Relaxed surfaces of CaZr4P6O24 (R-3)

Miller indices refer to the conventional cell with roughly a = 8.9 Å, c = 22.9 Å. A slab's termination, or an adsorbate's site, needn't be the most stable one. Unless it was free, the lattice is the bulk crystal's, which may come from another functional.

A (11-20) slab (3 Ca, 72 O, 18 P and 12 Zr atoms), relaxed in r2SCAN+rVV10 with the first 47 atoms held:
105
Lattice="9.1032 0 0 0.5937 12.6484 0 0 0 29.5054" pbc="T T F"
P 6.137 7.666 11.69
O 8.153 11.572 11.911
O 5.542 4.196 11.998
O 1.8 7.798 12.047
O 3.637 2.553 12.05
P 9.241 3.052 12.225
P 4.71 3.273 12.88
O 8.41 2.129 13.106
O 1.211 3.771 13.055
O 3.642 11.174 13.058
O 6.392 7.401 13.194
P 8.409 11.306 13.415
O 5.557 2.214 13.573
P 1.749 7.674 13.563
O 0.816 11.22 13.594
O 7.738 9.988 13.828
O 4.032 4.167 13.946
O 2.525 6.407 14.001
O 9.38 7.548 13.98
O 7.789 12.426 14.238
O 2.407 8.854 14.265
Zr 7.169 1.761 14.753
Zr 2.061 4.449 14.753
Ca 4.848 6.324 14.753
Zr 7.636 8.2 14.753
Zr 2.528 10.888 14.753
O 7.29 3.794 15.24
O 1.908 0.222 15.268
O 0.317 5.101 15.526
O 7.172 6.242 15.505
O 5.665 8.482 15.559
O 1.959 2.66 15.678
O 8.881 1.428 15.912
P 7.947 4.975 15.942
O 4.14 10.434 15.933
P 1.288 1.342 16.091
O 3.305 5.247 16.311
O 6.054 1.474 16.448
O 1.287 10.52 16.399
O 8.486 8.877 16.451
P 4.986 9.376 16.626
P 0.456 9.597 17.28
O 7.897 4.85 17.458
O 4.155 8.453 17.507
O 6.06 10.096 17.455
O 1.544 1.077 17.595
P 3.56 4.982 17.815
O 9.562 9.862 7.078
O 3.373 5.007 7.382
O 6.205 1.503 7.572
P 0.744 10.134 8.477
P 3.55 4.993 8.822
O 1.445 11.422 8.916
P 6.103 1.43 9.019
O 1.498 8.912 9.2
O 5.054 4.866 9.314
O 8.483 10.21 9.377
O 4.612 1.424 9.574
O 2.842 3.757 9.551
O 3.009 6.255 9.589
O 6.751 0.128 9.658
O 6.805 2.6 9.81
Zr 2.905 1.968 10.348
Ca 9.085 0.032 10.42
Zr 6.665 4.542 10.393
Zr 2.82 8.087 10.366
Zr 6.987 10.861 10.406
O 3.289 10.062 10.849
O 6.854 6.562 10.899
O 0.847 2.169 11.144
O 5.218 11.577 11.144
O 2.947 12.587 11.06
O 6.673 9.04 11.275
O 4.633 7.63 11.443
O 8.389 4.107 11.529
P 3.756 11.339 11.527
P 5.941 1.309 17.979
O 1.308 8.541 17.977
O 5.064 5.019 18.062
O 3.023 3.609 18.23
O 6.749 0.062 18.445
O 4.479 1.071 18.362
O 8.85 10.48 18.362
O 2.843 6.086 18.607
O 6.408 2.586 18.656
Zr 2.71 1.787 19.099
Zr 6.876 4.561 19.139
Zr 3.032 8.106 19.112
Ca 0.612 12.617 19.085
Zr 6.791 10.68 19.157
O 2.892 10.048 19.695
O 2.946 12.521 19.848
O 6.688 6.394 19.916
O 5.085 11.224 19.931
O 6.855 8.891 19.954
O 1.214 2.438 20.129
O 4.643 7.782 20.191
O 8.199 3.736 20.305
P 3.593 11.219 20.487
O 8.252 1.226 20.589
P 6.147 7.655 20.684
P 8.953 2.514 21.029
O 3.492 11.146 21.934
O 6.323 7.641 22.124
O 0.135 2.787 22.427

A (11-20) slab (5 Ca, 120 O, 30 P and 20 Zr atoms), relaxed in r2SCAN+rVV10 with the first 65 atoms held:
175
Lattice="9.1032 0 0 0.5937 12.6484 0 0 0 38.3068" pbc="T T F"
O 7.29 3.794 15.24
O 1.908 0.222 15.268
O 0.317 5.101 15.526
O 7.172 6.242 15.505
O 5.665 8.482 15.559
O 1.959 2.66 15.678
O 8.881 1.428 15.912
P 7.947 4.975 15.942
O 4.14 10.434 15.933
P 1.288 1.342 16.091
O 3.305 5.247 16.311
O 6.054 1.474 16.448
O 1.287 10.52 16.399
O 8.486 8.877 16.451
P 4.986 9.376 16.626
P 0.456 9.597 17.28
O 7.897 4.85 17.458
O 4.155 8.453 17.507
O 6.06 10.096 17.455
O 1.544 1.077 17.595
P 3.56 4.982 17.815
P 6.004 1.349 17.964
O 5.07 4.896 17.994
O 1.302 8.538 17.973
O 2.89 3.664 18.228
O 8.88 10.491 18.347
O 6.779 0.083 18.401
O 4.532 1.224 18.38
O 2.941 6.102 18.638
O 6.662 2.53 18.666
Ca 0 0 19.153
Zr 2.788 1.875 19.153
Zr 6.783 4.563 19.153
Zr 2.914 8.085 19.153
Zr 6.909 10.773 19.153
O 3.035 10.118 19.641
O 6.756 6.546 19.668
O 5.165 11.425 19.927
O 2.917 12.566 19.905
O 0.817 2.157 19.96
O 6.807 8.984 20.078
O 8.395 4.11 20.333
O 4.627 7.752 20.312
P 3.693 11.299 20.343
P 6.137 7.666 20.492
O 8.153 11.572 20.712
O 5.542 4.196 20.8
O 1.8 7.798 20.848
O 3.637 2.553 20.851
P 9.241 3.052 21.026
P 4.71 3.273 21.681
O 8.41 2.129 21.908
O 1.211 3.771 21.856
O 3.642 11.174 21.859
O 6.392 7.401 21.995
P 8.409 11.306 22.216
O 5.557 2.214 22.374
P 1.749 7.674 22.365
O 0.816 11.22 22.395
O 7.738 9.988 22.629
O 4.032 4.167 22.747
O 2.525 6.407 22.802
O 9.38 7.548 22.781
O 7.789 12.426 23.039
O 2.407 8.854 23.067
O 3.38 4.877 7.415
O 6.111 1.278 7.672
O 1.146 11.307 8.849
P 3.52 4.868 8.86
O 8.075 9.916 8.863
P 6.184 1.285 9.123
O 1.262 8.753 9.219
P 9.558 10.072 9.334
O 5.003 4.751 9.402
O 2.813 3.647 9.596
O 2.939 6.154 9.58
O 6.871 0.023 9.774
O 4.746 1.382 9.823
O 6.941 2.506 9.777
Zr 2.74 7.954 10.395
Zr 2.993 1.892 10.478
Zr 6.624 4.389 10.465
Zr 7.158 10.732 10.542
Ca 0.61 12.623 10.73
O 3.181 9.945 10.807
O 6.779 6.406 10.942
O 9.246 10.345 10.867
O 3.011 12.489 10.891
O 5.227 11.33 11.013
O 0.918 2.107 11.184
O 6.652 8.888 11.241
O 8.458 4.082 11.444
O 4.558 7.533 11.385
P 3.765 11.219 11.414
P 6.063 7.549 11.665
O 1.689 7.638 12.036
O 5.6 3.971 12.119
P 0.158 3.025 12.181
O 7.834 11.852 12.226
O 3.56 2.487 12.27
O 3.59 11.199 12.948
O 8.375 2.109 13.046
P 4.692 3.163 13.047
O 1.18 3.751 13.081
O 6.282 7.378 13.2
P 1.704 7.635 13.57
O 0.767 11.328 13.605
P 8.339 11.372 13.591
O 5.473 2.076 13.743
O 7.764 9.971 13.866
O 4.072 4.168 14.029
O 2.531 6.417 14.037
O 9.353 7.493 14.012
O 2.348 8.882 14.152
O 7.803 12.343 14.633
Zr 2.528 10.904 14.695
Zr 7.197 1.74 14.782
Zr 2.045 4.444 14.756
Ca 4.845 6.327 14.815
Zr 7.608 8.193 14.751
Ca 4.852 6.321 23.492
Zr 2.5 10.909 23.524
Zr 7.169 1.744 23.612
Zr 2.089 4.455 23.556
Zr 7.652 8.204 23.551
O 1.894 0.306 23.674
O 7.349 3.766 24.155
O 0.344 5.156 24.295
O 7.166 6.232 24.27
O 5.625 8.481 24.277
O 1.933 2.677 24.441
O 4.224 10.572 24.564
P 1.358 1.276 24.716
O 8.929 1.321 24.702
P 7.993 5.013 24.737
O 3.415 5.271 25.107
O 8.516 8.897 25.225
P 5.005 9.486 25.26
O 1.322 10.539 25.261
O 6.107 1.45 25.359
O 6.137 10.161 26.037
O 1.863 0.796 26.081
P 9.539 9.624 26.126
O 4.097 8.677 26.188
O 8.008 5.01 26.271
P 3.634 5.099 26.642
P 5.932 1.429 26.893
O 5.139 5.116 26.922
O 1.239 8.566 26.863
O 3.045 3.761 27.066
O 8.779 10.541 27.123
O 4.47 1.318 27.294
O 6.686 0.16 27.416
O 0.451 2.303 27.44
O 2.918 6.242 27.365
O 6.516 2.703 27.5
Ca 9.087 0.025 27.577
Zr 2.539 1.916 27.764
Zr 3.073 8.26 27.842
Zr 6.704 10.756 27.828
Zr 6.957 4.694 27.912
O 2.756 10.142 28.53
O 4.951 11.266 28.484
O 2.826 12.626 28.532
O 6.758 6.495 28.727
O 6.884 9.002 28.71
O 4.694 7.897 28.905
P 0.139 2.577 28.973
O 8.435 3.895 29.088
P 3.513 11.363 29.184
O 1.622 2.732 29.444
P 6.177 7.781 29.447
O 8.551 1.341 29.458
O 3.586 11.371 30.635
O 6.317 7.771 30.891
